Relaxed surfaces of Rb2ZnCl4 (Pnma)

Miller indices refer to the conventional cell with roughly a = 9.1 Å, b = 7.2 Å, c = 12.5 Å. A slab's termination, or an adsorbate's site, needn't be the most stable one. Unless it was free, the lattice is the bulk crystal's, which may come from another functional.

A (001) slab (16 Cl, 8 Rb and 4 Zn atoms), relaxed in r2SCAN+rVV10:
28
Lattice="7.0949 0 0 0 9.2245 0 0 0 26.5252" pbc="T T F"
Rb 1.774 4.275 8.052
Cl 0.054 1.583 8.27
Cl 3.493 1.583 8.27
Cl 1.774 7.377 8.862
Cl 5.321 4.8 8.968
Zn 5.321 2.537 9.145
Rb 5.321 8.154 9.232
Zn 1.774 6.709 11.012
Rb 1.774 1.201 11.255
Cl 5.321 1.789 11.315
Cl 1.774 4.476 11.32
Cl 3.567 7.632 12.03
Cl 7.075 7.632 12.03
Rb 5.321 4.835 12.332
Rb 5.321 0.223 14.194
Cl 3.567 3.02 14.495
Cl 7.075 3.02 14.495
Cl 5.321 6.401 15.21
Cl 1.774 9.088 15.206
Rb 1.774 5.813 15.27
Zn 1.774 2.096 15.514
Rb 5.321 3.541 17.293
Zn 5.321 7.149 17.381
Cl 5.321 0.187 17.557
Cl 1.774 2.765 17.663
Cl 0.054 6.195 18.255
Cl 3.493 6.195 18.255
Rb 1.774 8.888 18.473

A (010) slab (32 Cl, 16 Rb and 8 Zn atoms), relaxed in r2SCAN+rVV10:
56
Lattice="9.2245 0 0 0 12.5185 0 0 0 30.1746" pbc="T T F"
Cl 7.606 2.052 8.173
Cl 2.994 4.207 8.173
Zn 6.776 0.895 9.865
Rb 1.273 1.877 9.914
Rb 5.885 4.382 9.914
Zn 2.164 5.364 9.865
Cl 2.813 7.532 9.936
Cl 7.426 11.246 9.936
Rb 9.052 8.473 10.036
Rb 4.439 10.305 10.036
Cl 4.529 1.082 10.161
Cl 9.141 5.178 10.161
Cl 6.162 7.74 11.176
Cl 1.55 11.038 11.176
Cl 7.65 1.88 11.761
Cl 3.038 4.379 11.761
Zn 7.1 7.146 13.147
Zn 2.488 11.631 13.147
Cl 0.105 7.445 13.241
Cl 4.717 11.333 13.241
Rb 3.429 7.254 13.344
Rb 8.041 11.524 13.344
Cl 1.738 1.218 13.488
Rb 4.839 2.155 13.484
Rb 0.226 4.104 13.484
Cl 6.351 5.042 13.488
Cl 6.215 8.336 14.843
Cl 1.603 10.442 14.843
Cl 7.622 2.077 15.331
Cl 3.009 4.183 15.331
Cl 2.874 7.477 16.687
Rb 8.998 8.414 16.691
Rb 4.386 10.363 16.691
Cl 7.486 11.301 16.687
Rb 1.183 0.994 16.831
Rb 5.795 5.265 16.831
Cl 4.507 1.186 16.934
Cl 9.119 5.074 16.934
Zn 6.737 0.887 17.028
Zn 2.125 5.372 17.028
Cl 6.187 8.14 18.414
Cl 1.574 10.638 18.414
Cl 7.675 1.481 18.999
Cl 3.062 4.778 18.999
Cl 0.083 7.341 20.014
Cl 4.696 11.437 20.014
Rb 4.785 2.214 20.139
Rb 0.173 4.046 20.139
Cl 1.799 1.273 20.238
Cl 6.411 4.987 20.238
Zn 7.061 7.155 20.31
Rb 3.34 8.137 20.261
Rb 7.952 10.641 20.261
Zn 2.448 11.623 20.31
Cl 6.231 8.312 22.001
Cl 1.619 10.466 22.001

A (210) slab (48 Cl, 24 Rb and 12 Zn atoms), relaxed in r2SCAN+rVV10 with the first 28 atoms held:
84
Lattice="12.5185 0 0 0 16.9247 0 0 0 28.6897" pbc="T T F"
Cl 5.106 6.046 12.874
Cl 1.153 14.509 12.874
Cl 1.933 3.895 13.006
Cl 4.326 12.358 13.006
Cl 5.122 1.571 13.249
Rb 8.442 1.586 13.226
Cl 1.137 10.033 13.249
Rb 10.336 10.048 13.226
Zn 7.218 5.598 13.563
Zn 11.559 14.06 13.563
Cl 8.192 7.612 13.797
Cl 10.585 16.075 13.797
Rb 11.439 5.1 14.33
Rb 7.339 13.562 14.33
Rb 1.08 0.849 14.36
Rb 5.18 9.311 14.36
Cl 1.933 6.799 14.893
Cl 4.326 15.261 14.893
Zn 5.3 0.351 15.126
Zn 0.959 8.813 15.126
Cl 7.397 4.378 15.44
Cl 11.381 12.84 15.44
Rb 4.076 4.363 15.463
Rb 2.183 12.825 15.463
Cl 10.585 2.053 15.684
Cl 8.192 10.516 15.684
Cl 11.365 8.365 15.816
Cl 7.412 16.827 15.816
Cl 9.849 7.047 8.186
Cl 8.928 15.509 8.186
Cl 5.357 0.087 8.997
Cl 0.902 8.55 8.997
Cl 1.341 4.161 9.493
Rb 10.504 4.272 9.505
Zn 11.29 8.157 9.515
Cl 4.918 12.624 9.493
Rb 8.274 12.734 9.505
Zn 7.488 16.62 9.515
Cl 8.53 1.669 9.941
Cl 10.248 10.131 9.941
Rb 4.704 2.959 10.434
Rb 1.555 11.421 10.434
Rb 7.702 7.865 10.589
Rb 11.076 16.327 10.589
Cl 1.9 0.759 10.959
Cl 4.359 9.221 10.959
Zn 1.025 2.815 11.245
Zn 5.235 11.278 11.245
Cl 11.258 6.983 11.544
Cl 7.519 15.445 11.544
Rb 2.058 6.903 11.551
Rb 4.202 15.365 11.551
Cl 8.117 4.586 11.757
Cl 10.66 13.048 11.757
Cl 11.424 2.457 11.997
Cl 7.353 10.919 11.997
Cl 1.094 3.492 16.693
Cl 5.165 11.954 16.693
Cl 4.401 1.363 16.933
Cl 1.858 9.825 16.933
Cl 4.999 7.428 17.146
Rb 8.317 7.508 17.139
Cl 1.26 15.89 17.146
Rb 10.461 15.971 17.139
Zn 11.494 3.133 17.445
Zn 7.284 11.596 17.445
Cl 10.619 5.189 17.73
Cl 8.159 13.652 17.73
Rb 1.442 6.546 18.101
Rb 4.817 15.008 18.101
Rb 7.815 2.99 18.256
Rb 10.963 11.452 18.256
Cl 3.988 4.28 18.749
Cl 2.271 12.742 18.749
Rb 2.014 1.677 19.185
Cl 11.177 1.787 19.196
Zn 5.031 6.253 19.174
Rb 4.245 10.139 19.185
Cl 7.601 10.25 19.196
Zn 1.228 14.716 19.174
Cl 7.162 5.861 19.693
Cl 11.616 14.323 19.693
Cl 3.59 7.364 20.504
Cl 2.669 15.826 20.504

A (011) slab (32 Cl, 16 Rb and 8 Zn atoms), relaxed in r2SCAN+rVV10 with the first 28 atoms held:
56
Lattice="9.2245 0 0 0 14.3893 0 0 0 27.3115" pbc="T T F"
Zn 2.527 0.04 11.64
Cl 7.6 3.41 11.559
Rb 5.783 7.13 11.58
Cl 9.071 7.08 11.552
Zn 2.085 7.235 11.64
Cl 6.237 10.605 11.559
Cl 4.766 14.274 11.552
Rb 8.054 14.325 11.58
Cl 1.704 1.878 12.681
Cl 2.988 5.492 12.739
Cl 2.908 9.072 12.681
Cl 1.625 12.687 12.739
Rb 4.793 2.774 13.189
Rb 9.044 9.968 13.189
Rb 0.181 4.421 14.123
Rb 4.431 11.616 14.123
Cl 7.6 1.703 14.572
Cl 6.317 5.317 14.63
Cl 6.237 8.897 14.572
Cl 7.52 12.512 14.63
Rb 1.171 0.065 15.731
Zn 7.139 7.155 15.672
Rb 3.441 7.259 15.731
Zn 6.697 14.349 15.672
Cl 4.459 0.115 15.76
Cl 2.988 3.785 15.752
Cl 0.154 7.31 15.76
Cl 1.625 10.979 15.752
Rb 4.601 0.593 8.213
Cl 7.964 4.937 8.243
Rb 0.011 7.787 8.213
Cl 5.873 12.132 8.243
Cl 7.59 1.38 8.627
Cl 6.247 8.575 8.627
Zn 6.858 3.365 9.401
Zn 6.979 10.56 9.401
Cl 1.728 0.098 9.529
Cl 2.885 7.292 9.529
Cl 4.6 3.534 9.582
Cl 0.013 10.729 9.582
Rb 1.306 3.662 9.926
Rb 3.307 10.857 9.926
Rb 5.918 3.533 17.385
Rb 7.919 10.727 17.385
Cl 9.212 3.661 17.729
Cl 4.625 10.855 17.729
Cl 6.34 7.097 17.782
Cl 7.497 14.292 17.782
Zn 2.246 3.829 17.91
Zn 2.367 11.024 17.91
Cl 2.978 5.814 18.684
Cl 1.635 13.009 18.684
Cl 3.352 2.257 19.069
Rb 9.213 6.602 19.098
Cl 1.26 9.452 19.069
Rb 4.624 13.797 19.098
